Relaxed point defects in GeO2 (P42/mnm)

Each is one defect in a periodic cell, named by the atoms that it adds and removes. Nearby atoms may have rearranged, and its site needn't be the most stable one. Unless it was free, the lattice is the bulk crystal's, which may come from another functional.

One interstitial O atom (Ge32O65, charge -2), loosely relaxed in r2SCAN:
97
Lattice="0 8.8212 -5.7402 8.8212 0 -5.7402 -8.8212 0 -5.7402" pbc="T T T"
O 0.377 7.544 -15.603
Ge 0.024 4.488 -14.369
O -1.525 7.534 -14.288
O 3.069 7.538 -14.343
Ge -0.069 8.771 -14.318
O 0.925 3.709 -12.98
O -0.861 5.304 -12.919
Ge -2.258 6.596 -12.904
Ge 2.211 6.605 -12.935
O 0.831 7.929 -12.892
O -3.555 7.997 -12.906
O 5.265 7.957 -12.909
O 1.015 1.772 -11.659
O -1.342 3.089 -11.486
Ge -4.426 4.414 -11.471
Ge 0.033 4.397 -11.484
O -3.067 5.742 -11.474
O 1.353 5.772 -11.476
O -5.515 7.258 -11.545
O -1.359 7.472 -11.472
O 3.065 7.481 -11.493
O 7.438 7.488 -11.498
Ge -4.427 8.82 -11.467
Ge -0.001 8.809 -11.468
Ge 2.148 1.965 -10.127
O 5.29 3.536 -10.05
O 3.549 5.246 -10.056
O -0.855 5.27 -10.052
Ge 2.22 6.611 -10.055
Ge -6.698 6.887 -10.083
O -0.833 0.866 -10.032
Ge -2.184 2.202 -10.047
O -3.532 3.543 -10.048
O 0.877 3.57 -10.027
O -5.265 5.266 -10.044
Ge -2.196 6.611 -10.039
Ge 6.612 6.631 -10.045
O -3.521 7.957 -10.029
O 0.871 7.969 -10.035
O 5.246 7.964 -10.049
O 3.032 3.014 -8.656
Ge -4.412 0.009 -8.6
O -3.061 1.35 -8.61
O 1.309 1.307 -8.572
O -5.735 3.054 -8.637
O -1.337 3.064 -8.606
Ge 4.39 4.34 -8.621
Ge -4.418 4.432 -8.635
Ge 0.023 4.409 -8.624
O 5.721 5.731 -8.614
O -7.385 5.752 -8.636
O -3.05 5.757 -8.601
O 1.352 5.771 -8.619
O -1.331 7.463 -8.609
O 3.093 7.457 -8.627
O -5.318 0.848 -7.163
O -0.86 0.86 -7.153
O 3.581 0.877 -7.168
Ge -2.198 2.214 -7.171
Ge 2.209 2.208 -7.205
Ge 6.672 2.195 -7.168
Ge -6.633 2.274 -7.21
O 5.275 3.525 -7.172
O -3.549 3.553 -7.191
O 0.876 3.571 -7.173
O 3.525 5.188 -7.208
O -5.26 5.267 -7.173
O -0.849 5.268 -7.185
Ge -2.196 6.62 -7.161
Ge 2.245 6.594 -7.189
O 0.906 7.962 -7.192
O -3.026 1.345 -5.755
O 1.349 1.343 -5.754
Ge -8.652 0.01 -5.673
Ge 4.415 0.01 -5.735
O 5.775 1.346 -5.731
O -5.741 3.022 -5.746
O 3.067 3.049 -5.749
O -1.326 3.078 -5.745
Ge -4.417 4.381 -5.743
Ge 0.023 4.446 -5.747
O -3.074 5.743 -5.738
O 1.356 5.808 -5.748
O -6.921 0.043 -4.939
O -0.846 0.857 -4.302
O 3.544 0.861 -4.302
O -4.993 1.024 -4.262
Ge -2.18 2.211 -4.304
Ge 2.194 2.214 -4.325
O 0.867 3.579 -4.325
O -0.893 5.256 -4.311
Ge -4.351 0.02 -2.856
O 1.329 1.379 -2.894
O -1.301 3.074 -2.866
Ge 0.001 0.002 -2.846
O -2.982 1.338 -2.844
O -0.875 0.794 -1.418

One interstitial O atom (Ge32O65, charge -1, atomic moments summing to 0.9 μB), loosely relaxed in r2SCAN:
97
Lattice="0 8.8212 -5.7402 8.8212 0 -5.7402 -8.8212 0 -5.7402" pbc="T T T"
O 0.369 7.321 -15.304
O 3.054 7.5 -14.351
O -1.563 7.593 -14.278
Ge -0.021 8.794 -14.32
O 0.851 3.587 -12.934
O -0.844 5.315 -12.93
Ge -2.248 6.615 -12.904
Ge 2.217 6.603 -12.921
O 0.859 7.949 -12.87
O -3.563 7.994 -12.914
O 5.275 7.976 -12.924
O 1.25 1.585 -11.568
O -1.332 3.074 -11.488
Ge -4.417 4.422 -11.48
Ge 0.01 4.424 -11.491
O -3.06 5.756 -11.475
O 1.365 5.754 -11.477
O 5.79 5.781 -11.473
O -5.554 7.313 -11.539
O -1.361 7.488 -11.474
O 3.072 7.483 -11.49
Ge -4.415 8.816 -11.491
O -7.291 8.47 -10.548
O -0.817 0.839 -10.054
Ge -2.183 2.205 -10.054
Ge 2.194 2.207 -10.081
O -3.532 3.555 -10.054
O 5.288 3.557 -10.054
O -5.256 5.276 -10.054
O -0.854 5.283 -10.054
O 3.567 5.274 -10.054
Ge 2.223 6.619 -10.054
Ge -6.668 6.693 -10.055
O 0.873 7.971 -10.054
O 5.258 7.973 -10.068
O 0.873 3.587 -10.041
Ge -2.199 6.634 -10.041
Ge 6.638 6.651 -10.026
O -3.534 7.986 -10.038
Ge -4.402 0.012 -8.617
O 1.343 1.339 -8.62
O -3.053 1.356 -8.619
O -5.733 3.08 -8.633
O -1.325 3.063 -8.621
O 3.065 3.052 -8.633
Ge -8.793 4.437 -8.617
Ge -4.401 4.439 -8.628
Ge 0.012 4.429 -8.619
Ge 4.415 4.398 -8.622
O -7.294 5.583 -8.57
O 5.741 5.746 -8.611
O -3.044 5.774 -8.612
O 1.359 5.773 -8.618
O -1.329 7.489 -8.615
O 3.09 7.475 -8.631
O -5.296 0.864 -7.178
O -0.841 0.881 -7.163
O 3.562 0.873 -7.184
Ge -2.196 2.215 -7.181
Ge 2.201 2.21 -7.194
Ge 6.629 2.217 -7.185
Ge -6.594 2.27 -7.204
O -3.527 3.569 -7.192
O 0.868 3.569 -7.183
O 5.277 3.55 -7.176
O 3.537 5.222 -7.202
O -5.204 5.305 -7.166
O -0.853 5.279 -7.184
Ge -2.189 6.641 -7.174
Ge 2.241 6.624 -7.186
O 0.895 7.986 -7.237
Ge -8.77 0.041 -5.784
O -3.053 1.356 -5.752
O 1.353 1.353 -5.752
O -5.721 3.1 -5.757
O -1.336 3.076 -5.751
O 3.071 3.063 -5.756
O 1.342 5.791 -5.756
Ge 0.003 0 -5.737
Ge 4.412 0.01 -5.749
O 5.779 1.348 -5.746
Ge -4.376 4.429 -5.747
Ge 0.007 4.43 -5.747
O -1.316 7.499 -5.749
O -5.221 0.911 -4.329
O -0.851 0.871 -4.313
O 3.558 0.875 -4.313
Ge -2.195 2.217 -4.314
Ge 2.209 2.221 -4.326
O 0.859 3.559 -4.329
O -0.889 5.244 -4.298
Ge -4.407 0.015 -2.881
Ge 0.022 0.018 -2.891
O -3.054 1.36 -2.876
O 1.353 1.384 -2.893
O -1.332 3.073 -2.875
O -0.858 0.861 -1.463
